Relaxed structures from a DFT study of HfCl4 adsorbed on hydroxylated monoclinic HfO2(-111), with 2.3 terminal OH, 2.3 bridging OH and 2.3 H2O per nm²

They can include metastable forms and reference structures, such as a clean host or a free molecule. Learned potentials proposed many of the starting structures, and made any amorphous part.

A slab (Cl4H24Hf37O84), relaxed in r2SCAN+rVV10 with the first 54 atoms held:
149
Lattice="11.8704 0 0 -4.9449 11.0328 0 0 0 32" pbc="T T F"
H 5.781 0.335 5.001
H 0.175 4.016 5.002
H 6.436 7.677 5
H 2.74 1.61 5.149
H 3.403 8.965 5.148
O 3.085 2.509 5.249
H 2.27 3.106 5.204
H 9.008 5.277 5.155
O -2.521 6.178 5.25
H 8.532 6.772 5.204
O 3.746 9.864 5.249
H 2.93 10.46 5.204
O 6.57 0.337 5.549
O 7.226 7.679 5.548
O 0.965 4.016 5.55
H 7.351 2.435 5.778
H 1.745 6.111 5.779
H -3.86 9.795 5.774
O 7.866 3.129 6.224
O 2.26 6.805 6.224
O -3.345 10.486 6.223
O 10.631 0.476 6.784
O 5.026 4.154 6.785
O -0.58 7.831 6.784
O 4.208 0.469 6.934
O -1.397 4.146 6.936
O 4.867 7.824 6.936
Hf 9.511 2.274 7.338
Hf 3.906 5.952 7.338
Hf -1.699 9.63 7.337
Hf 3.778 2.548 7.42
Hf -1.828 6.225 7.42
Hf 4.438 9.903 7.42
O 8.237 0.675 7.487
O 2.632 4.353 7.487
O -2.974 8.031 7.483
Hf 6.253 0.118 7.598
O 1.75 1.951 7.561
Hf 0.649 3.796 7.598
O 8.016 5.628 7.565
Hf 6.913 7.473 7.598
O 2.41 9.307 7.561
Hf 0.501 0.396 7.899
Hf 6.766 4.074 7.9
Hf 1.161 7.751 7.899
O 5.815 2.093 8.199
O 0.21 5.771 8.199
O 6.476 9.449 8.198
O -0.583 2.231 8.48
O 5.682 5.909 8.48
O 0.077 9.586 8.479
O 8.479 3.11 8.806
O 2.873 6.789 8.806
O -2.731 10.466 8.805
O 3.753 2.866 9.45
O -1.871 6.524 9.465
O 4.41 10.227 9.452
O 6.626 0.173 9.846
O 1.013 3.86 9.841
O 7.283 7.516 9.838
O 0.196 0.286 10.029
O 6.473 3.978 10.018
O 0.861 7.646 10.021
Hf 5.47 2 10.358
Hf -0.152 5.677 10.356
Hf 6.126 9.346 10.352
O 4.855 7.762 10.54
O 4.204 0.416 10.561
Hf -0.26 2.299 10.648
O -1.401 4.089 10.585
Hf 5.994 5.975 10.611
Hf 0.388 9.657 10.621
Hf 8.522 3.503 10.82
O 4.038 5.372 10.845
Hf 2.906 7.184 10.8
O -1.561 9.03 10.816
Hf -2.7 10.843 10.797
O 9.666 1.684 10.886
Hf 8.393 0.097 11.037
Hf 2.791 3.775 11.023
Hf -2.818 7.451 11.053
O 1.783 1.817 11.344
O 8.015 5.49 11.404
O 2.416 9.169 11.38
O 7.258 1.973 11.57
O 1.613 5.631 11.598
O -3.967 9.273 11.577
O 4.501 2.904 11.923
O 5.105 10.147 11.936
O -1.098 6.576 11.96
O 6.029 6.426 12.624
O 0.415 10.034 12.63
O -0.194 2.731 12.657
O 3.212 7.25 12.923
O -2.314 10.918 12.89
O 8.903 3.675 13.03
O 8.021 0.01 13.174
O 2.435 3.692 13.158
O -3.165 7.355 13.217
O 0.17 0.138 13.458
Hf 1.524 1.663 13.477
Hf 7.708 5.426 13.535
Hf 2.144 9.095 13.514
O 6.481 3.849 13.722
Hf 1.97 5.659 13.72
Hf 7.609 2.002 13.784
Hf -3.597 9.394 13.771
O 5.642 1.434 13.915
O 0.89 7.514 13.869
Hf 5.158 10.607 13.945
Hf 4.471 3.256 13.958
Hf -1.113 6.987 13.99
O -0.028 5.119 14.05
Hf 4.976 7.221 14.109
Hf -0.605 10.895 14.118
Hf -1.222 3.454 14.205
O 6.361 8.79 14.157
O 9.649 1.592 14.352
O -1.544 8.97 14.421
O 3.939 5.351 14.469
O 3.273 1.664 14.581
O 3.888 8.995 14.612
O 9.357 5.419 14.93
O 0.509 2.493 15.08
O 6.508 6.223 15.171
O 1.06 10.028 15.19
O -3.468 10.509 15.543
H 1.582 10.693 15.666
O 7.326 1.886 15.822
H 6.967 6.762 15.841
H 0.844 2.605 15.971
O 1.692 5.624 15.952
H 6.926 10.712 15.987
O 5.913 10.833 16.049
H 5.989 2.698 16.142
O 5.16 3.285 16.085
H 0.824 6.008 16.237
O -0.716 6.805 16.17
H -2.972 10.082 16.249
H 10.72 0.718 16.314
H 5.495 4.163 16.326
H 8.05 2.066 16.432
H 2.374 5.782 16.611
H -0.512 7.642 16.605
Cl -1.462 3.376 16.884
Hf -2.377 5.717 17.017
Cl 8.332 7.857 17.045
Cl 7.475 4.709 17.838
Cl -1.199 6 19.057

A slab (Cl4H24Hf37O84), relaxed in r2SCAN+rVV10 with the first 54 atoms held:
149
Lattice="11.8704 0 0 -4.9449 11.0328 0 0 0 32" pbc="T T F"
H 5.781 0.335 5.001
H 0.175 4.016 5.002
H 6.436 7.677 5
H 2.74 1.61 5.149
H 3.403 8.965 5.148
O 3.085 2.509 5.249
H 2.27 3.106 5.204
H 9.008 5.277 5.155
O -2.521 6.178 5.25
H 8.532 6.772 5.204
O 3.746 9.864 5.249
H 2.93 10.46 5.204
O 6.57 0.337 5.549
O 7.226 7.679 5.548
O 0.965 4.016 5.55
H 7.351 2.435 5.778
H 1.745 6.111 5.779
H -3.86 9.795 5.774
O 7.866 3.129 6.224
O 2.26 6.805 6.224
O -3.345 10.486 6.223
O 10.631 0.476 6.784
O 5.026 4.154 6.785
O -0.58 7.831 6.784
O 4.208 0.469 6.934
O -1.397 4.146 6.936
O 4.867 7.824 6.936
Hf 9.511 2.274 7.338
Hf 3.906 5.952 7.338
Hf -1.699 9.63 7.337
Hf 3.778 2.548 7.42
Hf -1.828 6.225 7.42
Hf 4.438 9.903 7.42
O 8.237 0.675 7.487
O 2.632 4.353 7.487
O -2.974 8.031 7.483
Hf 6.253 0.118 7.598
O 1.75 1.951 7.561
Hf 0.649 3.796 7.598
O 8.016 5.628 7.565
Hf 6.913 7.473 7.598
O 2.41 9.307 7.561
Hf 0.501 0.396 7.899
Hf 6.766 4.074 7.9
Hf 1.161 7.751 7.899
O 5.815 2.093 8.199
O 0.21 5.771 8.199
O 6.476 9.449 8.198
O -0.583 2.231 8.48
O 5.682 5.909 8.48
O 0.077 9.586 8.479
O 8.479 3.11 8.806
O 2.873 6.789 8.806
O -2.731 10.466 8.805
O 3.737 2.832 9.454
O -1.869 6.527 9.457
O 4.398 10.183 9.454
O 6.618 0.149 9.837
O 1.014 3.853 9.833
O 7.27 7.517 9.852
O 0.206 0.292 10.019
O 6.46 3.97 10.018
O 0.862 7.642 10.026
Hf 5.479 1.979 10.339
Hf -0.151 5.674 10.347
Hf 6.122 9.351 10.355
O 4.21 0.412 10.604
Hf -0.271 2.294 10.605
O -1.407 4.091 10.579
O 4.87 7.763 10.642
Hf 5.987 5.968 10.653
Hf 0.39 9.642 10.653
O 9.651 1.683 10.815
Hf 8.5 3.484 10.808
O 4.025 5.354 10.792
Hf 2.909 7.16 10.819
O -1.568 9.03 10.817
Hf -2.688 10.842 10.809
Hf 8.392 0.104 11.027
Hf 2.781 3.778 11.011
Hf -2.828 7.45 11.035
O 1.773 1.807 11.377
O 8.014 5.482 11.384
O 2.438 9.137 11.401
O 7.226 1.941 11.553
O 1.61 5.629 11.596
O -3.969 9.301 11.575
O 4.536 2.935 11.916
O -1.105 6.569 11.94
O 5.19 10.283 11.92
O -0.213 2.718 12.606
O 5.943 6.217 12.701
O 0.392 9.986 12.654
O 8.823 3.542 12.93
O 3.273 7.142 13.009
O -2.363 10.921 12.966
O 8.038 0.011 13.118
O 2.471 3.719 13.132
O -3.214 7.327 13.164
Hf 1.481 1.718 13.499
Hf 7.745 5.351 13.516
Hf 2.115 9.071 13.522
O 0.239 0.13 13.814
Hf 7.596 1.92 13.835
Hf 1.956 5.644 13.76
O 0.896 7.472 13.843
Hf -3.598 9.331 13.76
O 5.592 1.392 13.91
Hf 4.525 3.177 13.898
Hf -1.153 6.896 13.95
O 6.3 8.742 13.92
Hf 5.139 10.631 13.938
O 6.522 3.761 13.953
O 0.028 5.102 14.01
Hf -1.283 3.488 14.084
Hf 5.025 7.254 14.214
Hf -0.636 10.857 14.22
O -1.589 8.902 14.343
O 9.669 1.633 14.395
O 3.894 9.063 14.535
O 3.225 1.722 14.58
O -2.368 5.284 14.626
O 3.887 5.166 14.782
O 0.377 2.621 15.098
O 6.758 6.304 15.139
O 1.106 9.989 15.156
H 1.627 10.715 15.59
O 7.421 1.232 15.746
O -3.749 9.57 15.892
H 0.775 2.613 15.986
O 1.684 5.57 16.014
H 6.676 5.816 15.964
O 5.694 10.491 16.133
H 0.924 4.997 16.179
O -0.562 7.231 16.186
H -0.481 8.198 16.217
H 6.654 10.174 16.165
H 8.228 1.206 16.269
H 0.34 6.898 16.342
H -2.371 10.293 16.28
O -1.463 10.742 16.324
H -3.686 8.739 16.378
H 5.174 9.808 16.577
H 3.332 0.588 16.707
Cl 5.345 3.433 16.747
Cl 4.498 7.283 16.785
Hf 3.468 4.941 16.884
Cl 2.146 2.947 17.491
Cl 3.377 5.554 19.167

A slab (Cl4H24Hf37O84), relaxed in r2SCAN+rVV10 with the first 54 atoms held:
149
Lattice="11.8704 0 0 -4.9449 11.0328 0 0 0 32" pbc="T T F"
H 5.781 0.335 5.001
H 0.175 4.016 5.002
H 6.436 7.677 5
H 2.74 1.61 5.149
H 3.403 8.965 5.148
O 3.085 2.509 5.249
H 2.27 3.106 5.204
H 9.008 5.277 5.155
O -2.521 6.178 5.25
H 8.532 6.772 5.204
O 3.746 9.864 5.249
H 2.93 10.46 5.204
O 6.57 0.337 5.549
O 7.226 7.679 5.548
O 0.965 4.016 5.55
H 7.351 2.435 5.778
H 1.745 6.111 5.779
H -3.86 9.795 5.774
O 7.866 3.129 6.224
O 2.26 6.805 6.224
O -3.345 10.486 6.223
O 10.631 0.476 6.784
O 5.026 4.154 6.785
O -0.58 7.831 6.784
O 4.208 0.469 6.934
O -1.397 4.146 6.936
O 4.867 7.824 6.936
Hf 9.511 2.274 7.338
Hf 3.906 5.952 7.338
Hf -1.699 9.63 7.337
Hf 3.778 2.548 7.42
Hf -1.828 6.225 7.42
Hf 4.438 9.903 7.42
O 8.237 0.675 7.487
O 2.632 4.353 7.487
O -2.974 8.031 7.483
Hf 6.253 0.118 7.598
O 1.75 1.951 7.561
Hf 0.649 3.796 7.598
O 8.016 5.628 7.565
Hf 6.913 7.473 7.598
O 2.41 9.307 7.561
Hf 0.501 0.396 7.899
Hf 6.766 4.074 7.9
Hf 1.161 7.751 7.899
O 5.815 2.093 8.199
O 0.21 5.771 8.199
O 6.476 9.449 8.198
O -0.583 2.231 8.48
O 5.682 5.909 8.48
O 0.077 9.586 8.479
O 8.479 3.11 8.806
O 2.873 6.789 8.806
O -2.731 10.466 8.805
O 3.736 2.846 9.461
O -1.869 6.521 9.455
O 4.404 10.193 9.461
O 6.616 0.166 9.84
O 1.014 3.833 9.843
O 7.281 7.537 9.845
O 0.203 0.284 10.022
O 6.467 3.97 10.026
O 0.858 7.645 10.018
Hf 5.453 2.001 10.356
Hf -0.136 5.67 10.354
Hf 6.123 9.345 10.358
O 4.198 0.414 10.59
Hf -0.268 2.288 10.63
O -1.393 4.089 10.607
Hf 5.997 5.979 10.649
O 4.863 7.771 10.591
Hf 0.388 9.645 10.612
O 9.639 1.677 10.805
Hf 8.515 3.503 10.803
O 4.048 5.354 10.832
Hf 2.911 7.158 10.815
O -1.578 9.045 10.819
Hf -2.7 10.854 10.807
Hf 8.396 0.091 11.022
Hf -2.816 7.446 11.035
Hf 2.786 3.768 11.051
O 1.754 1.8 11.401
O 8.034 5.491 11.38
O 2.422 9.156 11.375
O 7.235 1.939 11.568
O 1.636 5.613 11.561
O -3.99 9.306 11.618
O -1.092 6.607 11.918
O 4.505 2.895 11.951
O 5.197 10.271 11.96
O 0.399 10.014 12.621
O -0.285 2.579 12.655
O 6.04 6.383 12.65
O 8.843 3.548 12.918
O -2.397 10.921 12.948
O 3.239 7.244 12.958
O 8.019 -0.001 13.138
O 2.39 3.639 13.175
O -3.167 7.362 13.182
Hf 7.724 5.386 13.534
Hf 2.134 9.05 13.497
Hf 1.473 1.714 13.558
Hf 7.6 1.96 13.694
O 6.514 3.76 13.79
Hf 1.989 5.634 13.775
O 0.889 7.486 13.812
Hf -3.633 9.323 13.755
O -0.007 5.075 13.854
O 0.243 0.124 14.02
O 5.636 1.391 13.966
Hf 4.485 3.237 13.994
Hf -1.13 6.891 13.951
Hf 5.127 10.604 13.98
Hf -1.284 3.508 14.121
O 6.308 8.756 14.073
Hf -0.616 10.862 14.098
Hf 4.975 7.174 14.203
O 4.015 5.246 14.3
O 9.57 1.618 14.465
O -1.606 8.999 14.487
O -2.367 5.32 14.58
O 3.87 9.057 14.568
O 3.233 1.635 14.668
O 0.391 2.696 15.194
O 6.616 6.095 15.179
O 1.01 9.942 15.192
H 0.894 3.402 15.64
H 1.545 10.566 15.702
O 1.657 5.371 15.807
O 7.256 1.588 15.91
O -3.651 9.05 16.01
H 6.49 2.177 16.133
O 5.277 3.524 16.121
O -0.43 6.924 16.111
H 0.354 6.283 16.158
H -0.027 7.797 16.227
H -2.72 8.876 16.221
O 5.401 10.498 16.276
H 2.407 5.506 16.4
H 7.981 1.902 16.475
H 7.707 8.407 16.557
H 5.195 9.618 16.627
H 6.273 10.747 16.605
H 4.678 3.248 16.831
Cl 4.343 7.093 16.752
Hf 6.274 5.305 16.979
Cl 8.329 4.044 17.223
Cl 7.364 7.137 18.186
Cl 5.006 4.547 18.901

A slab (Cl4H24Hf37O84), relaxed in r2SCAN+rVV10 with the first 54 atoms held:
149
Lattice="11.8704 0 0 -4.9449 11.0328 0 0 0 32" pbc="T T F"
H 5.781 0.335 5.001
H 0.175 4.016 5.002
H 6.436 7.677 5
H 2.74 1.61 5.149
H 3.403 8.965 5.148
O 3.085 2.509 5.249
H 2.27 3.106 5.204
H 9.008 5.277 5.155
O -2.521 6.178 5.25
H 8.532 6.772 5.204
O 3.746 9.864 5.249
H 2.93 10.46 5.204
O 6.57 0.337 5.549
O 7.226 7.679 5.548
O 0.965 4.016 5.55
H 7.351 2.435 5.778
H 1.745 6.111 5.779
H -3.86 9.795 5.774
O 7.866 3.129 6.224
O 2.26 6.805 6.224
O -3.345 10.486 6.223
O 10.631 0.476 6.784
O 5.026 4.154 6.785
O -0.58 7.831 6.784
O 4.208 0.469 6.934
O -1.397 4.146 6.936
O 4.867 7.824 6.936
Hf 9.511 2.274 7.338
Hf 3.906 5.952 7.338
Hf -1.699 9.63 7.337
Hf 3.778 2.548 7.42
Hf -1.828 6.225 7.42
Hf 4.438 9.903 7.42
O 8.237 0.675 7.487
O 2.632 4.353 7.487
O -2.974 8.031 7.483
Hf 6.253 0.118 7.598
O 1.75 1.951 7.561
Hf 0.649 3.796 7.598
O 8.016 5.628 7.565
Hf 6.913 7.473 7.598
O 2.41 9.307 7.561
Hf 0.501 0.396 7.899
Hf 6.766 4.074 7.9
Hf 1.161 7.751 7.899
O 5.815 2.093 8.199
O 0.21 5.771 8.199
O 6.476 9.449 8.198
O -0.583 2.231 8.48
O 5.682 5.909 8.48
O 0.077 9.586 8.479
O 8.479 3.11 8.806
O 2.873 6.789 8.806
O -2.731 10.466 8.805
O -1.866 6.532 9.447
O 3.75 2.863 9.46
O 4.401 10.213 9.458
O 6.627 0.174 9.841
O 1.01 3.839 9.839
O 7.284 7.522 9.842
O 0.203 0.3 10.025
O 6.472 3.962 10.028
O 0.86 7.655 10.02
Hf 6.119 9.349 10.347
Hf 5.468 1.998 10.359
Hf -0.143 5.67 10.352
O 4.198 0.42 10.548
O -1.406 4.086 10.595
Hf 5.998 5.968 10.613
O 4.862 7.764 10.566
Hf 0.391 9.659 10.613
Hf -0.268 2.307 10.658
O 9.649 1.671 10.838
Hf 8.52 3.469 10.826
O 4.053 5.356 10.83
Hf 2.9 7.167 10.803
O -1.563 9.052 10.846
Hf -2.701 10.874 10.8
Hf 8.393 0.093 11.046
Hf 2.784 3.78 11.038
Hf -2.811 7.461 11.021
O 1.762 1.83 11.383
O 8.043 5.463 11.393
O 2.426 9.175 11.386
O 1.628 5.612 11.547
O 7.232 1.933 11.612
O -3.985 9.327 11.583
O -1.124 6.567 11.911
O 5.162 10.219 11.938
O 4.51 2.873 11.959
O 6.046 6.38 12.617
O 0.439 10.134 12.611
O -0.264 2.671 12.681
O 3.25 7.21 12.906
O -2.369 10.943 12.92
O 8.888 3.506 13.013
O -3.185 7.411 13.144
O 8.082 0.032 13.211
O 2.442 3.703 13.178
Hf 1.473 1.743 13.528
Hf 7.757 5.385 13.493
Hf 2.131 9.058 13.5
O 0.852 7.529 13.577
Hf -3.616 9.369 13.726
Hf 7.616 1.979 13.828
O 6.517 3.808 13.785
Hf 2.005 5.69 13.778
O 0.222 0.14 13.857
Hf -1.135 6.986 13.932
Hf 4.484 3.237 13.975
O 0.039 5.161 14.011
O 6.324 8.746 14.037
Hf 5.16 10.545 13.973
O 5.674 1.435 14.102
Hf 4.982 7.157 14.094
Hf -0.605 10.886 14.108
Hf -1.227 3.618 14.251
O 4.062 5.273 14.416
O -2.379 5.443 14.512
O -1.66 9.046 14.485
O 3.251 1.634 14.624
O 3.882 8.932 14.561
O 9.655 1.546 14.695
O 0.513 2.695 15.113
O 0.973 9.867 15.138
O 6.609 6.216 15.203
O 1.946 6.299 15.74
H 7.142 6.748 15.805
H 1.51 10.072 15.938
O 7.532 1.91 15.997
H 0.499 2.331 16.023
O -0.421 7.148 16.041
O -3.933 9.482 15.994
H 5.412 4.501 16.129
H 0.519 6.75 16.089
O 5.347 10.459 16.149
O 5.195 3.554 16.157
H -0.284 8.095 16.185
H 7.079 9.915 16.232
H 6.056 3.119 16.316
H 6.851 1.336 16.372
H 2.484 5.878 16.414
H 4.769 9.734 16.432
H -3.275 9.803 16.62
Cl 9.947 3.739 16.702
Hf 9.435 1.245 16.901
Cl 2.811 10.374 17.47
Cl -0.051 1.253 17.718
Cl 8.742 1.942 19.071
